Relaxed structures: InAs0.875P0.125/In0.375Ga0.625As on InAs0.375P0.625(001)

Each layer is strained to the substrate's lattice, and an alloy is one quasirandom cell.

Bulk InAs0.875P0.125, strained in its (001) plane (InAs0.875P0.125), relaxed in r2SCAN+rVV10:
{"group": "C2", "cell": {"a": 11.92, "b": 11.92, "c": 12.343, "beta": 90.0}, "sites": [["As", "4c", 0.124, 0.6253, 0.626], ["As", "4c", 0.1247, 0.874, 0.3739], ["As", "4c", 0.1248, 0.3759, 0.8762], ["As", "4c", 0.1253, 0.376, 0.374], ["As", "4c", 0.1253, 0.8741, 0.8757], ["As", "4c", 0.126, 0.1253, 0.124], ["As", "4c", 0.126, 0.1247, 0.626], ["In", "2a", 0, 0.5048, 0], ["In", "2a", 0, 0.9998, 0], ["In", "2b", 0, 0.5, 0.5], ["In", "2b", 0, 0.9993, 0.5], ["In", "4c", 0.0002, 0.2505, 0.2493], ["In", "4c", 0.0024, 0.7475, 0.2467], ["In", "4c", 0.247, 0.5022, 0.2459], ["In", "4c", 0.2474, 0.7476, 0.0032], ["In", "4c", 0.2496, 0.7504, 0.5007], ["In", "4c", 0.2499, 0.4999, 0.75], ["P", "4c", 0.1239, 0.6248, 0.1239]]}

Bulk In0.375Ga0.625As, strained in its (001) plane (In0.375Ga0.625As), relaxed in r2SCAN+rVV10:
{"group": "Pm", "cell": {"a": 8.429, "b": 8.429, "c": 11.343, "beta": 90.0}, "sites": [["As", "1a", 0.2501, 0, 0.9421], ["As", "1a", 0.2623, 0, 0.4479], ["As", "1a", 0.7367, 0, 0.4325], ["As", "1a", 0.7502, 0, 0.9374], ["As", "1b", 0.2493, 0.5, 0.4374], ["As", "1b", 0.2627, 0.5, 0.9331], ["As", "1b", 0.7381, 0.5, 0.9282], ["As", "1b", 0.7495, 0.5, 0.4219], ["As", "2c", 0.5021, 0.2378, 0.6947], ["As", "2c", 0.5107, 0.25, 0.1756], ["As", "2c", 0.9888, 0.2372, 0.1854], ["As", "2c", 0.9991, 0.2501, 0.7046], ["Ga", "1a", 0.504, 0, 0.5674], ["Ga", "1a", 0.5043, 0, 0.0579], ["Ga", "1a", 0.9957, 0, 0.0593], ["Ga", "1b", 0.5045, 0.5, 0.0568], ["Ga", "2c", 0.2546, 0.2461, 0.8176], ["Ga", "2c", 0.7452, 0.2458, 0.3069], ["Ga", "2c", 0.7466, 0.246, 0.8168], ["In", "1a", 0.9949, 0, 0.5674], ["In", "1b", 0.5047, 0.5, 0.5663], ["In", "1b", 0.9944, 0.5, 0.5668], ["In", "1b", 0.9965, 0.5, 0.0585], ["In", "2c", 0.254, 0.2454, 0.308]]}

A superlattice of the two layers (45 As, 15 Ga, 33 In and 3 P atoms), relaxed in r2SCAN:
96
Lattice="8.4287 0 0 0 8.4287 0 0 0 35.5278" pbc="T T T"
In 4.217 8.372 0.731
In 8.427 8.379 0.728
In 4.258 4.268 0.814
In 8.385 4.26 0.773
As 2.096 4.238 2.297
P 6.333 4.238 2.302
As 2.106 8.402 2.283
As 6.324 8.403 2.287
In 2.1 2.104 3.821
In 6.329 2.145 3.783
In 6.327 6.283 3.824
In 2.102 6.323 3.864
As 4.224 2.112 5.356
As 8.419 2.111 5.38
As 4.225 6.317 5.385
As 8.418 6.318 5.396
In 4.22 0.006 6.922
In 0 4.217 6.947
In 4.215 4.208 6.929
In 8.423 8.426 6.941
As 2.115 4.224 8.491
As 6.314 4.224 8.491
As 2.114 8.419 8.489
As 6.314 8.419 8.49
In 2.107 2.111 10.027
In 6.321 2.105 10.019
In 2.15 6.317 10.072
In 6.281 6.324 10.063
As 4.22 2.108 11.568
As 8.423 2.116 11.575
P 4.221 6.32 11.576
As 8.424 6.315 11.583
In 8.428 0.006 13.118
In 4.255 4.249 13.079
In 8.386 4.21 13.147
In 4.216 8.392 13.074
As 2.133 4.205 14.614
P 6.293 4.207 14.615
As 2.12 0.01 14.652
As 6.309 0.009 14.653
In 6.301 6.264 16.118
In 2.138 2.126 16.207
In 6.288 2.167 16.163
In 2.126 6.305 16.16
As 8.417 6.229 17.647
As 8.417 2.206 17.715
As 4.226 6.318 17.721
As 4.226 2.107 17.81
Ga 4.216 4.255 19.097
Ga 8.427 4.255 19.091
Ga 4.226 8.382 19.113
In 8.418 8.4 19.129
As 2.109 4.304 20.436
As 6.319 4.304 20.441
As 2.221 8.329 20.544
As 6.208 8.33 20.566
In 2.15 2.138 21.94
In 6.279 2.142 21.948
Ga 2.145 6.279 21.927
Ga 6.284 6.276 21.935
As 0.002 6.316 23.235
As 0.002 2.1 23.408
As 4.213 6.208 23.358
As 4.212 2.211 23.534
Ga 4.213 4.249 24.889
In 0.001 4.253 24.873
In 0.001 8.379 24.878
In 4.214 8.384 24.886
As 2.21 4.233 26.331
As 6.218 4.233 26.33
As 2.107 8.421 26.443
As 6.322 8.421 26.442
Ga 2.142 2.147 27.724
Ga 6.286 2.147 27.725
Ga 2.143 6.292 27.716
Ga 6.286 6.293 27.717
As 0.001 2.22 29.027
As 0.001 6.217 28.976
As 4.213 2.11 29.143
As 4.213 6.323 29.093
Ga 0 4.252 30.44
In 0.004 8.403 30.434
Ga 4.214 4.25 30.464
Ga 4.21 8.394 30.478
As 2.104 4.303 31.801
As 6.325 4.303 31.798
As 2.195 8.34 31.898
As 6.234 8.339 31.878
In 2.126 2.138 33.307
In 6.302 2.128 33.291
Ga 2.117 6.29 33.282
Ga 6.312 6.299 33.267
As 4.223 6.286 34.648
As 8.421 6.306 34.621
As 8.421 2.118 34.806
As 4.222 2.134 34.85
